Relaxed structures from a DFT study of Zr on Al's site next to a vacancy of Al in AlN (P63mc)

They can include metastable forms and reference structures, such as a clean host or a free molecule. Learned potentials proposed many of the starting structures, and made any amorphous part.

A periodic cell (Al148N150Zr, net moment 2 μB), relaxed in DD-r2SCAN (23.6% exact exchange):
299
Lattice="15.468 0 0 -7.734 13.3956 0 0 0 14.8518" pbc="T T T"
Al 6.182 1.789 0
Al 9.269 1.792 0.008
Al 12.339 1.855 0.012
Al -1.549 4.478 -0.001
Al 1.551 4.473 0.006
Al 4.639 4.46 0
Al 7.728 4.463 0.002
Al 10.814 4.481 0.006
Al -3.095 7.144 0.001
Al -0.004 7.142 0.003
Al 3.079 7.114 0.016
Al 6.185 7.132 0.008
Al 9.287 7.126 0.006
Al -4.632 9.816 -0.001
Al -1.551 9.822 0.003
Al 1.529 9.814 0.023
Al 4.584 9.753 0.022
Al 7.775 9.76 0.012
Al -3.086 12.504 0.006
Al -0.034 12.506 0.016
Al 3.003 12.49 0.022
N 6.186 12.503 1.84
N -0.002 1.791 1.88
N 3.088 1.784 1.886
N 6.181 1.787 1.891
N 9.271 1.791 1.896
N 12.363 1.795 1.893
N -1.551 4.466 1.891
N 1.544 4.462 1.896
N 4.637 4.461 1.891
N 7.729 4.463 1.892
N 10.821 4.468 1.896
N -3.097 7.143 1.892
N -0.004 7.142 1.894
N 3.086 7.13 1.904
N 6.186 7.135 1.896
N 9.279 7.139 1.896
N -4.643 9.821 1.891
N -1.552 9.823 1.894
N 1.539 9.82 1.909
N 4.63 9.783 1.916
N 7.735 9.811 1.893
N -6.185 12.5 1.88
N -3.098 12.503 1.896
N -0.017 12.505 1.904
N 3.053 12.516 1.916
Al 4.627 11.603 2.418
Al 1.54 0.89 2.47
Al 4.635 0.893 2.476
Al 7.726 0.895 2.481
Al 10.817 0.897 2.486
Al 13.917 0.884 2.451
Al -0.005 3.571 2.478
Al 3.09 3.569 2.476
Al 6.183 3.571 2.477
Al 9.275 3.574 2.48
Al 12.37 3.577 2.483
Al 1.539 6.245 2.485
Al 4.637 6.245 2.481
Al 7.732 6.247 2.48
Al -1.551 6.251 2.477
Al 10.826 6.251 2.482
Al -3.097 8.929 2.477
Al -0.008 8.926 2.482
Al 3.083 8.916 2.495
Al 6.185 8.921 2.486
Al 9.282 8.926 2.483
Al -4.644 11.607 2.478
Al -1.557 11.607 2.485
Al 1.528 11.609 2.495
Al 7.723 11.611 2.451
N 13.918 0.89 4.349
N 4.637 11.609 4.339
N 7.729 11.61 4.349
N 1.541 0.891 4.363
N 4.637 0.894 4.366
N 7.729 0.895 4.369
N 10.825 0.897 4.376
N -0.004 3.569 4.368
N 3.092 3.57 4.366
N 6.185 3.572 4.368
N 9.277 3.573 4.369
N 12.372 3.573 4.37
N 1.542 6.248 4.372
N 4.639 6.248 4.369
N 7.733 6.249 4.369
N -1.55 6.251 4.366
N 10.826 6.251 4.37
N -3.096 8.929 4.366
N -0.007 8.927 4.37
N 3.087 8.925 4.381
N 6.189 8.928 4.376
N 9.28 8.929 4.37
N -4.646 11.61 4.368
N -1.553 11.608 4.372
N 1.538 11.608 4.381
Al -0.009 1.78 4.95
Al 3.089 1.784 4.948
Al 4.638 9.831 4.943
Al -6.197 12.5 4.95
Al 3.098 12.498 4.943
Al 6.18 12.5 4.936
Al 6.183 1.786 4.953
Al 9.277 1.788 4.952
Al 12.379 1.784 4.95
Al -1.549 4.466 4.95
Al 1.544 4.461 4.951
Al 4.638 4.463 4.953
Al 7.731 4.464 4.953
Al 10.825 4.465 4.952
Al -3.095 7.144 4.952
Al -0.004 7.143 4.954
Al 3.091 7.139 4.954
Al 6.186 7.141 4.952
Al 9.278 7.143 4.952
Al -4.642 9.823 4.95
Al -1.551 9.822 4.954
Al 1.539 9.82 4.953
Al 7.733 9.83 4.95
Al -3.099 12.504 4.951
Al -0.007 12.505 4.954
N -0.006 1.782 6.845
N 3.092 1.786 6.838
N 6.186 1.787 6.843
N 9.277 1.788 6.839
N 12.382 1.785 6.844
N -1.547 4.469 6.838
N 1.547 4.464 6.839
N 4.64 4.465 6.843
N 7.732 4.465 6.843
N 10.826 4.465 6.841
N -3.094 7.145 6.841
N -0.001 7.145 6.843
N 3.094 7.141 6.842
N 6.187 7.141 6.839
N 9.279 7.144 6.841
N -4.638 9.823 6.838
N -1.548 9.823 6.843
N 1.541 9.821 6.839
N 4.64 9.832 6.844
N 7.736 9.832 6.844
N -6.194 12.5 6.845
N -3.095 12.505 6.839
N -0.003 12.506 6.842
N 3.101 12.5 6.844
N 6.187 12.504 6.835
Al 1.546 0.894 7.421
Al 4.639 0.894 7.424
Al 7.733 0.895 7.427
Al 10.828 0.898 7.41
Al 13.921 0.881 7.449
Al -0.002 3.573 7.419
Al 3.093 3.572 7.424
Al 6.186 3.572 7.427
Al 9.28 3.573 7.425
Al 12.376 3.574 7.42
Al -1.548 6.252 7.425
Al 1.546 6.251 7.424
Al 4.64 6.251 7.427
Al 7.733 6.251 7.425
Al 10.827 6.252 7.423
Al -3.094 8.931 7.425
Al -0.002 8.93 7.427
Al 3.09 8.93 7.412
Al 6.19 8.93 7.41
Al 9.283 8.932 7.42
Al -4.641 11.609 7.419
Al -1.548 11.61 7.424
Al 1.544 11.608 7.412
Al 4.654 11.618 7.44
Al 7.723 11.617 7.449
N 1.554 0.898 9.308
N 4.644 0.895 9.315
N 7.737 0.894 9.319
N 10.826 0.901 9.296
N 0.002 3.582 9.305
N 3.096 3.575 9.315
N 6.188 3.573 9.318
N 9.281 3.574 9.315
N 12.375 3.582 9.308
N -1.546 6.255 9.315
N 1.547 6.256 9.313
N 4.642 6.255 9.319
N 7.735 6.252 9.315
N 10.83 6.253 9.312
N -3.09 8.931 9.315
N 0.001 8.932 9.318
N 3.089 8.932 9.299
N 6.193 8.927 9.296
N 9.289 8.928 9.308
N -4.632 11.607 9.305
N -1.543 11.609 9.313
N 1.545 11.606 9.299
N 13.921 0.884 9.35
N 4.657 11.62 9.354
N 7.725 11.615 9.35
Al 0.011 1.797 9.888
Al 3.098 1.79 9.899
Al 6.19 1.787 9.902
Al 9.284 1.788 9.899
Al 12.368 1.796 9.884
Al -1.544 4.469 9.895
Al 1.55 4.47 9.895
Al 4.642 4.468 9.902
Al 7.734 4.466 9.899
Al 10.828 4.469 9.895
Al -3.093 7.146 9.898
Al 0.001 7.146 9.899
Al 3.093 7.149 9.896
Al 6.19 7.147 9.899
Al 9.283 7.144 9.895
Al -4.636 9.825 9.895
Al -1.546 9.825 9.899
Al 1.548 9.825 9.895
Al 4.643 9.826 9.851
Al 7.739 9.814 9.884
Al -6.172 12.508 9.888
Al -3.088 12.504 9.895
Al 0.003 12.501 9.896
Al 3.096 12.505 9.851
Al 6.186 12.503 10.056
N 4.638 9.57 11.718
N 2.872 12.628 11.718
N 0.045 1.847 11.768
N 3.105 1.794 11.79
N 6.192 1.788 11.793
N 9.28 1.798 11.794
N 12.364 1.823 11.769
N -1.543 4.477 11.788
N 1.56 4.481 11.784
N 4.644 4.47 11.793
N 7.733 4.466 11.791
N 10.823 4.474 11.786
N -3.093 7.146 11.79
N 0 7.146 11.791
N 3.089 7.139 11.788
N 6.197 7.139 11.794
N 9.286 7.137 11.786
N -4.629 9.822 11.788
N -1.546 9.824 11.791
N 1.538 9.819 11.794
N 7.76 9.797 11.769
N -6.113 12.512 11.768
N -3.074 12.507 11.784
N -0.008 12.502 11.788
N 6.342 12.593 11.936
Al 13.949 0.988 12.303
Al 7.829 11.588 12.303
Al 1.553 0.898 12.358
Al 4.646 0.895 12.373
Al 7.737 0.893 12.377
Al 10.844 0.951 12.404
Al 0.015 3.605 12.373
Al 3.097 3.577 12.373
Al 6.188 3.573 12.375
Al 9.279 3.583 12.376
Al 12.373 3.599 12.372
Al 7.742 6.246 12.376
Al -1.547 6.258 12.376
Al 1.545 6.251 12.377
Al 4.641 6.255 12.377
Al 10.83 6.254 12.374
Al -3.089 8.928 12.376
Al -0.012 8.925 12.381
Al 3.039 8.905 12.417
Al 6.245 8.917 12.404
Al 9.303 8.917 12.372
Al -4.605 11.608 12.373
Al -1.548 11.609 12.377
Al 1.497 11.576 12.417
N 13.897 1.099 14.203
N 7.899 11.487 14.203
N 1.534 0.887 14.258
N 4.638 0.893 14.267
N 7.728 0.893 14.271
N 10.826 0.896 14.282
N 0.011 3.61 14.264
N 3.091 3.572 14.267
N 6.185 3.572 14.267
N 9.276 3.575 14.269
N 12.354 3.617 14.263
N 1.539 6.246 14.268
N 4.637 6.248 14.271
N 7.734 6.247 14.269
N -1.549 6.259 14.267
N 10.828 6.253 14.265
N -3.089 8.926 14.267
N -0.011 8.925 14.271
N 3.046 8.878 14.284
N 6.188 8.929 14.282
N 9.309 8.891 14.263
N -4.603 11.601 14.264
N -1.557 11.607 14.268
N 1.477 11.596 14.284
N 4.415 11.481 14.38
Zr 6.097 12.451 14.464
Al 0.015 1.836 14.845
Al 3.089 1.785 14.846
Al -6.137 12.492 14.845

A periodic cell (Al148N150Zr, charge -1, net moment 1 μB), relaxed in DD-r2SCAN (23.6% exact exchange):
299
Lattice="15.468 0 0 -7.734 13.3956 0 0 0 14.8518" pbc="T T T"
Al -1.535 4.481 0.005
Al 1.55 4.462 0.002
Al 4.64 4.461 0
Al 7.729 4.474 0.005
Al -3.094 7.144 0.001
Al -0.009 7.125 0.007
Al 3.092 7.131 0.009
Al 6.201 7.119 0.012
Al 9.283 7.145 0.001
Al 4.688 9.741 0.036
Al -4.64 9.823 0.001
Al -1.558 9.816 -0.001
Al 1.502 9.759 0.015
Al 7.747 9.826 0.007
Al -6.163 12.503 0
Al -3.105 12.504 0.006
N 3.079 12.508 1.84
N 0.01 1.794 1.889
N 3.099 1.788 1.889
N 6.191 1.784 1.887
N 9.278 1.794 1.88
N 12.382 1.797 1.887
N -1.543 4.469 1.897
N 1.551 4.464 1.893
N 4.643 4.461 1.892
N 7.735 4.463 1.896
N 10.829 4.467 1.891
N -3.092 7.143 1.893
N -0.001 7.139 1.899
N 3.091 7.132 1.898
N 6.194 7.128 1.902
N 9.283 7.141 1.894
N -4.637 9.822 1.894
N -1.547 9.821 1.893
N 1.542 9.809 1.897
N 4.645 9.767 1.927
N 7.738 9.818 1.901
N -6.17 12.505 1.896
N -3.091 12.504 1.897
N -0.008 12.5 1.883
N 6.23 12.519 1.904
Al 10.831 0.883 2.444
Al 4.648 11.606 2.381
Al 1.55 0.894 2.472
Al 4.643 0.894 2.475
Al 7.74 0.89 2.47
Al 13.93 0.895 2.471
Al 0.003 3.571 2.476
Al 3.096 3.57 2.476
Al 6.189 3.569 2.475
Al 9.284 3.572 2.477
Al 12.376 3.574 2.479
Al 1.546 6.245 2.482
Al 4.642 6.245 2.481
Al 7.74 6.246 2.483
Al -1.548 6.25 2.482
Al 10.829 6.251 2.476
Al -3.094 8.929 2.477
Al -0.004 8.926 2.485
Al 3.092 8.918 2.492
Al 6.198 8.916 2.494
Al 9.284 8.929 2.477
Al -4.636 11.609 2.48
Al -1.546 11.608 2.479
Al 1.556 11.614 2.45
Al 7.747 11.611 2.48
N 10.828 0.892 4.345
N 1.547 11.609 4.35
N 4.64 11.609 4.319
N 1.549 0.895 4.363
N 4.642 0.894 4.365
N 7.737 0.891 4.364
N 13.921 0.899 4.364
N 0.002 3.573 4.366
N 3.095 3.571 4.368
N 6.187 3.57 4.366
N 9.282 3.569 4.368
N 12.374 3.573 4.368
N 1.546 6.248 4.37
N 4.64 6.248 4.37
N 7.737 6.248 4.372
N -1.547 6.251 4.371
N 10.828 6.251 4.366
N -3.093 8.929 4.367
N -0.002 8.929 4.373
N 3.087 8.926 4.38
N 6.194 8.924 4.38
N 9.286 8.927 4.366
N -4.637 11.608 4.369
N -1.544 11.61 4.369
N 7.742 11.607 4.369
Al -0.001 1.784 4.949
Al 6.19 1.784 4.949
Al 9.29 1.779 4.95
Al 12.37 1.781 4.947
Al 4.642 9.837 4.936
Al 3.103 12.499 4.929
Al 6.179 12.497 4.929
Al 3.093 1.785 4.952
Al -1.546 4.462 4.951
Al 1.547 4.462 4.954
Al 4.64 4.463 4.954
Al 7.735 4.462 4.951
Al 10.829 4.465 4.95
Al -3.094 7.144 4.952
Al 0 7.143 4.954
Al 3.093 7.142 4.955
Al 6.188 7.141 4.955
Al 9.283 7.144 4.953
Al -4.64 9.824 4.952
Al -1.548 9.823 4.952
Al 1.545 9.831 4.953
Al 7.739 9.824 4.95
Al -6.187 12.504 4.95
Al -3.093 12.504 4.95
Al 0.009 12.499 4.951
N 0 1.786 6.834
N 3.092 1.786 6.842
N 6.186 1.786 6.838
N 9.286 1.782 6.845
N 12.365 1.784 6.839
N -1.547 4.465 6.839
N 1.546 4.464 6.843
N 4.639 4.465 6.844
N 7.732 4.465 6.84
N 10.827 4.468 6.837
N -3.095 7.145 6.841
N 0 7.144 6.842
N 3.093 7.142 6.841
N 6.185 7.141 6.842
N 9.281 7.145 6.841
N -4.641 9.824 6.84
N -1.551 9.823 6.838
N 1.542 9.833 6.845
N 4.64 9.835 6.837
N 7.738 9.822 6.833
N -6.188 12.506 6.836
N -3.095 12.505 6.838
N 0.006 12.5 6.846
N 3.093 12.504 6.828
N 6.178 12.5 6.824
Al 1.541 0.892 7.431
Al 4.638 0.894 7.426
Al 7.734 0.894 7.422
Al 13.919 0.887 7.421
Al -0.002 3.567 7.428
Al 3.092 3.571 7.429
Al 6.186 3.572 7.426
Al 9.282 3.572 7.421
Al 12.373 3.569 7.421
Al -1.548 6.25 7.424
Al 1.546 6.25 7.427
Al 4.639 6.252 7.429
Al 7.733 6.253 7.425
Al 10.826 6.252 7.427
Al -3.097 8.931 7.426
Al -0.003 8.933 7.422
Al 3.093 8.934 7.411
Al 6.189 8.936 7.412
Al 9.278 8.934 7.428
Al -4.646 11.612 7.426
Al -1.549 11.61 7.42
Al 4.634 11.625 7.449
Al 7.726 11.612 7.422
Al 10.83 0.878 7.452
Al 1.562 11.619 7.452
N 1.542 0.893 9.319
N 4.636 0.896 9.315
N 7.725 0.899 9.308
N 13.919 0.9 9.292
N -0.001 3.573 9.314
N 3.092 3.574 9.319
N 6.183 3.576 9.316
N 9.278 3.583 9.306
N 12.371 3.582 9.306
N -1.55 6.253 9.312
N 1.545 6.252 9.316
N 4.638 6.255 9.32
N 7.732 6.257 9.314
N 10.825 6.255 9.316
N -3.098 8.93 9.315
N -0.009 8.928 9.309
N 3.089 8.929 9.296
N 6.191 8.933 9.296
N 9.28 8.93 9.316
N -4.646 11.61 9.311
N -1.558 11.607 9.305
N 4.623 11.624 9.345
N 7.734 11.602 9.294
N 10.825 0.883 9.352
N 1.554 11.617 9.353
Al -0.013 1.778 9.914
Al 3.085 1.784 9.905
Al 6.18 1.789 9.902
Al 9.271 1.796 9.89
Al 12.388 1.789 9.889
Al -1.547 4.465 9.897
Al 1.542 4.464 9.902
Al 4.637 4.469 9.904
Al 7.731 4.472 9.896
Al 10.827 4.467 9.898
Al -3.096 7.145 9.899
Al -0.004 7.143 9.896
Al 9.279 7.149 9.901
Al 3.091 7.152 9.9
Al 6.186 7.156 9.898
Al -4.645 9.828 9.9
Al -1.553 9.825 9.896
Al 1.544 9.816 9.884
Al 4.642 9.841 9.854
Al 7.731 9.835 9.899
Al -6.204 12.499 9.911
Al -3.104 12.503 9.897
Al -0.016 12.508 9.889
Al 6.189 12.506 9.968
Al 3.108 12.498 10.07
N 4.637 9.568 11.716
N 0.01 1.821 11.8
N 3.091 1.792 11.794
N 6.175 1.795 11.792
N 9.235 1.85 11.768
N 12.39 1.823 11.768
N -1.542 4.48 11.785
N 1.549 4.473 11.792
N 4.636 4.473 11.795
N 7.72 4.484 11.785
N 10.826 4.477 11.79
N -3.095 7.146 11.79
N -0.006 7.138 11.787
N 3.083 7.142 11.795
N 6.191 7.145 11.79
N 9.282 7.148 11.793
N -4.636 9.822 11.791
N -1.559 9.821 11.79
N 1.515 9.795 11.769
N 7.75 9.822 11.791
N -6.152 12.5 11.793
N -3.109 12.507 11.785
N -0.085 12.513 11.767
N 6.342 12.584 11.753
N 2.909 12.596 11.951
Al 10.809 0.992 12.3
Al 1.435 11.586 12.305
Al 1.533 0.887 12.368
Al 4.632 0.894 12.372
Al 7.729 0.897 12.358
Al 13.92 0.86 12.362
Al 0 3.58 12.377
Al 3.09 3.574 12.374
Al 6.183 3.579 12.373
Al 9.267 3.606 12.373
Al 12.383 3.587 12.37
Al 1.539 6.248 12.376
Al -1.551 6.252 12.375
Al 4.64 6.261 12.377
Al 7.735 6.258 12.376
Al 10.827 6.258 12.376
Al -3.101 8.928 12.377
Al -0.024 8.916 12.374
Al 3.035 8.922 12.405
Al 6.244 8.926 12.409
Al 9.286 8.937 12.378
Al -4.642 11.61 12.378
Al -1.587 11.608 12.375
Al 7.719 11.634 12.37
N 10.851 1.107 14.202
N 1.368 11.479 14.205
N 1.554 0.895 14.268
N 4.643 0.893 14.268
N 7.746 0.886 14.259
N 13.923 0.9 14.276
N 0.004 3.582 14.272
N 3.095 3.573 14.268
N 6.189 3.572 14.268
N 9.268 3.612 14.264
N 12.395 3.622 14.263
N 1.545 6.248 14.271
N 4.642 6.248 14.272
N 7.74 6.247 14.268
N -1.55 6.254 14.267
N 10.828 6.259 14.268
N -3.099 8.925 14.268
N -0.032 8.889 14.266
N 3.085 8.923 14.284
N 6.228 8.88 14.281
N 9.29 8.925 14.271
N -4.628 11.604 14.272
N -1.587 11.601 14.267
N 7.802 11.596 14.273
Zr 3.177 12.451 14.435
N 4.834 11.474 14.466
Al 0.005 1.788 14.844
Al 3.095 1.787 14.848
Al 6.191 1.784 14.845
Al 9.269 1.836 14.843
Al 12.418 1.851 14.849
Al 10.831 4.476 14.848
Al -0.053 12.49 14.847
Al 6.273 12.492 14.84

A periodic cell (Al148N150Zr, charge -2), relaxed in DD-r2SCAN (23.6% exact exchange):
299
Lattice="15.468 0 0 -7.734 13.3956 0 0 0 14.8518" pbc="T T T"
Al -0.004 1.785 0.002
Al 3.093 1.787 -0.001
Al 6.19 1.784 0.004
Al 9.279 1.78 0.007
Al 12.368 1.781 0.002
Al 4.639 4.471 0.004
Al 7.732 4.465 0.005
Al 10.825 4.464 0.002
Al 6.18 7.147 0.007
Al 9.278 7.144 0.002
Al 0.003 7.166 0.029
Al -1.527 9.817 0.029
Al 1.54 9.821 0.036
Al 7.726 9.822 0.002
Al -6.191 12.501 0.002
Al 6.179 12.499 0.003
N -0.004 1.783 1.889
N 3.089 1.784 1.886
N 6.185 1.786 1.888
N 9.278 1.782 1.894
N 12.371 1.782 1.886
N -1.55 4.455 1.879
N 1.543 4.455 1.881
N 4.639 4.465 1.888
N 7.732 4.465 1.894
N 10.823 4.463 1.891
N -3.104 7.14 1.883
N 3.09 7.136 1.863
N 6.182 7.145 1.894
N 9.276 7.143 1.89
N -0.002 7.157 1.929
N -4.652 9.827 1.879
N -1.538 9.817 1.929
N 1.531 9.815 1.918
N 4.64 9.831 1.866
N 7.728 9.824 1.886
N -6.193 12.502 1.889
N -3.105 12.506 1.881
N -0.01 12.505 1.863
N 3.099 12.5 1.866
N 6.186 12.503 1.889
Al 1.543 0.892 2.474
Al 4.639 0.894 2.472
Al 7.734 0.876 2.491
Al 10.822 0.871 2.489
Al 13.914 0.888 2.477
Al -0.002 3.57 2.473
Al 3.093 3.572 2.472
Al 6.183 3.571 2.479
Al 9.277 3.564 2.482
Al 12.37 3.563 2.473
Al -1.555 6.244 2.465
Al 10.821 6.248 2.478
Al 1.561 6.25 2.463
Al 4.625 6.261 2.491
Al 7.724 6.253 2.482
Al -3.105 8.929 2.465
Al 3.087 8.934 2.547
Al 6.165 8.938 2.489
Al 9.269 8.932 2.473
Al -4.644 11.61 2.473
Al -1.541 11.623 2.463
Al 1.546 11.603 2.547
Al 4.625 11.602 2.479
Al 7.725 11.607 2.477
Al 0.027 8.947 2.656
N -1.595 6.183 4.341
N 1.563 6.207 4.342
N 3.268 8.818 4.323
N -3.178 8.924 4.341
N -1.578 11.647 4.342
N 1.536 11.818 4.323
N 1.544 0.892 4.365
N 4.627 0.905 4.361
N 7.701 0.928 4.375
N 10.849 0.922 4.37
N 13.925 0.893 4.368
N -0.001 3.559 4.366
N 3.096 3.556 4.361
N 6.184 3.571 4.368
N 9.277 3.572 4.37
N 12.365 3.561 4.361
N 4.654 6.207 4.375
N 7.731 6.249 4.37
N 10.817 6.246 4.368
N 6.223 8.936 4.369
N 9.265 8.93 4.361
N -4.653 11.616 4.366
N 4.649 11.615 4.365
N 7.735 11.615 4.368
N -0.197 8.818 4.538
Al 9.279 1.768 4.941
Al -1.562 4.431 4.949
Al 1.555 4.447 4.946
Al 7.729 4.463 4.948
Al 10.824 4.458 4.946
Al -0.021 7.033 4.873
Al -3.095 7.145 4.932
Al 9.272 7.146 4.946
Al 3.098 7.165 4.937
Al 6.17 7.153 4.941
Al -4.679 9.829 4.949
Al 4.612 9.808 4.94
Al -1.654 9.862 4.873
Al -3.106 12.521 4.946
Al 0.019 12.498 4.937
Al 3.065 12.487 4.94
Al -0.002 1.778 4.951
Al 3.088 1.784 4.95
Al 6.177 1.793 4.953
Al 12.374 1.782 4.952
Al 4.64 4.454 4.953
Al 7.729 9.827 4.952
Al -6.196 12.506 4.951
Al 6.175 12.497 4.95
N 0.001 1.779 6.844
N 3.088 1.784 6.843
N 6.178 1.796 6.85
N 9.281 1.794 6.844
N 12.386 1.796 6.846
N -1.559 4.426 6.841
N 1.567 4.413 6.84
N 4.643 4.454 6.85
N 7.735 4.467 6.843
N 10.83 4.468 6.843
N 0.026 6.922 6.777
N 6.194 7.142 6.844
N 9.284 7.146 6.843
N -3.08 7.153 6.833
N -4.681 9.833 6.841
N 4.707 9.835 6.846
N 7.747 9.83 6.846
N -1.728 9.959 6.777
N -6.194 12.509 6.844
N -3.129 12.548 6.84
N 6.197 12.509 6.845
N 3.136 12.556 6.846
N 3.099 7.127 6.853
N -0.014 12.517 6.853
Zr 0.087 8.982 6.973
N 1.741 9.937 7.106
Al 1.545 0.893 7.427
Al 4.631 0.913 7.432
Al 7.731 0.903 7.42
Al 10.84 0.913 7.423
Al 13.921 0.891 7.425
Al 0.002 3.561 7.423
Al 3.105 3.555 7.433
Al 6.191 3.575 7.429
Al 9.281 3.575 7.421
Al 12.369 3.564 7.432
Al -1.557 6.203 7.419
Al 1.59 6.185 7.426
Al 4.647 6.245 7.42
Al 7.735 6.251 7.421
Al 10.833 6.255 7.418
Al -3.141 8.947 7.419
Al 3.188 8.93 7.421
Al 6.21 8.933 7.423
Al 9.27 8.931 7.432
Al -4.65 11.619 7.423
Al 4.642 11.611 7.417
Al 7.731 11.611 7.425
Al -1.583 11.682 7.426
Al 1.592 11.693 7.421
N 1.547 0.894 9.321
N 4.638 0.9 9.326
N 7.73 0.91 9.318
N 10.834 0.912 9.321
N 13.923 0.896 9.32
N 0.001 3.57 9.319
N 3.097 3.568 9.326
N 6.191 3.575 9.322
N 9.283 3.579 9.316
N 12.375 3.576 9.324
N -1.55 6.242 9.307
N 1.555 6.239 9.316
N 4.652 6.241 9.318
N 7.74 6.251 9.316
N 10.832 6.255 9.313
N -3.104 8.933 9.307
N -0.023 8.918 9.261
N 3.147 8.904 9.336
N 6.207 8.928 9.321
N 9.284 8.93 9.324
N -4.642 11.613 9.319
N -1.555 11.624 9.316
N 4.645 11.613 9.32
N 7.737 11.611 9.32
N 1.55 11.671 9.336
Al 1.553 9.828 9.767
Al 0 1.786 9.902
Al 3.092 1.786 9.909
Al 6.188 1.791 9.903
Al 9.282 1.791 9.898
Al 12.377 1.791 9.904
Al -1.544 4.466 9.904
Al 1.548 4.463 9.906
Al 4.645 4.465 9.903
Al 7.737 4.468 9.902
Al 10.829 4.469 9.9
Al -3.087 7.149 9.895
Al 3.104 7.14 9.901
Al 6.191 7.145 9.898
Al 9.284 7.145 9.9
Al 0.002 7.158 9.868
Al -4.639 9.827 9.904
Al -1.535 9.82 9.868
Al 4.654 9.824 9.903
Al 7.738 9.825 9.904
Al -6.188 12.504 9.902
Al -3.095 12.506 9.906
Al 0 12.515 9.901
Al 3.1 12.516 9.903
Al 6.186 12.503 9.898
N 1.546 9.824 11.726
N 0 1.787 11.792
N 3.092 1.786 11.797
N 6.186 1.789 11.794
N 9.28 1.79 11.789
N 12.377 1.79 11.794
N -1.546 4.469 11.795
N 1.546 4.463 11.795
N 4.642 4.464 11.794
N 7.735 4.467 11.793
N 10.827 4.468 11.792
N -3.09 7.147 11.79
N 0 7.145 11.771
N 3.094 7.136 11.793
N 6.19 7.143 11.789
N 9.282 7.144 11.792
N -4.638 9.824 11.795
N -1.547 9.825 11.771
N 4.649 9.827 11.793
N 7.738 9.825 11.794
N -6.187 12.504 11.792
N -3.096 12.504 11.795
N -0.008 12.508 11.793
N 3.101 12.51 11.793
N 6.192 12.506 11.789
Al 0.013 8.939 12.349
Al 3.08 8.94 12.349
Al 1.548 11.595 12.349
Al 1.545 0.893 12.379
Al 4.642 0.894 12.378
Al 7.735 0.892 12.377
Al 10.826 0.893 12.377
Al 13.92 0.892 12.377
Al 0 3.573 12.377
Al 3.094 3.575 12.378
Al 6.188 3.573 12.38
Al 9.281 3.572 12.379
Al 12.374 3.574 12.377
Al -1.537 6.26 12.377
Al 1.541 6.258 12.374
Al 4.64 6.254 12.376
Al 7.733 6.253 12.379
Al 10.831 6.254 12.376
Al -3.081 8.936 12.377
Al 6.186 8.931 12.377
Al 9.282 8.931 12.377
Al -4.641 11.611 12.377
Al -1.545 11.603 12.374
Al 4.641 11.611 12.373
Al 7.732 11.61 12.378
N 0.002 8.932 14.25
N 3.082 8.936 14.245
N 1.545 11.599 14.245
N 1.544 0.893 14.267
N 4.64 0.894 14.265
N 7.733 0.895 14.261
N 10.824 0.895 14.262
N 13.92 0.892 14.265
N -0.002 3.569 14.263
N 3.093 3.573 14.265
N 6.186 3.573 14.268
N 9.279 3.572 14.269
N 12.372 3.572 14.265
N -1.541 6.256 14.272
N 1.536 6.254 14.265
N 4.641 6.251 14.261
N 7.732 6.251 14.269
N 10.826 6.251 14.265
N -3.087 8.934 14.272
N 6.186 8.928 14.262
N 9.279 8.929 14.265
N -4.645 11.611 14.263
N -1.551 11.6 14.265
N 4.642 11.612 14.254
N 7.732 11.61 14.265
Al -1.547 4.465 14.847
Al 1.544 4.469 14.848
Al -3.093 7.146 14.85
Al 3.09 7.155 14.846
Al -4.641 9.825 14.847
Al 4.628 9.824 14.848
Al -3.092 12.5 14.848
Al 0.007 12.495 14.847
Al 3.087 12.493 14.848
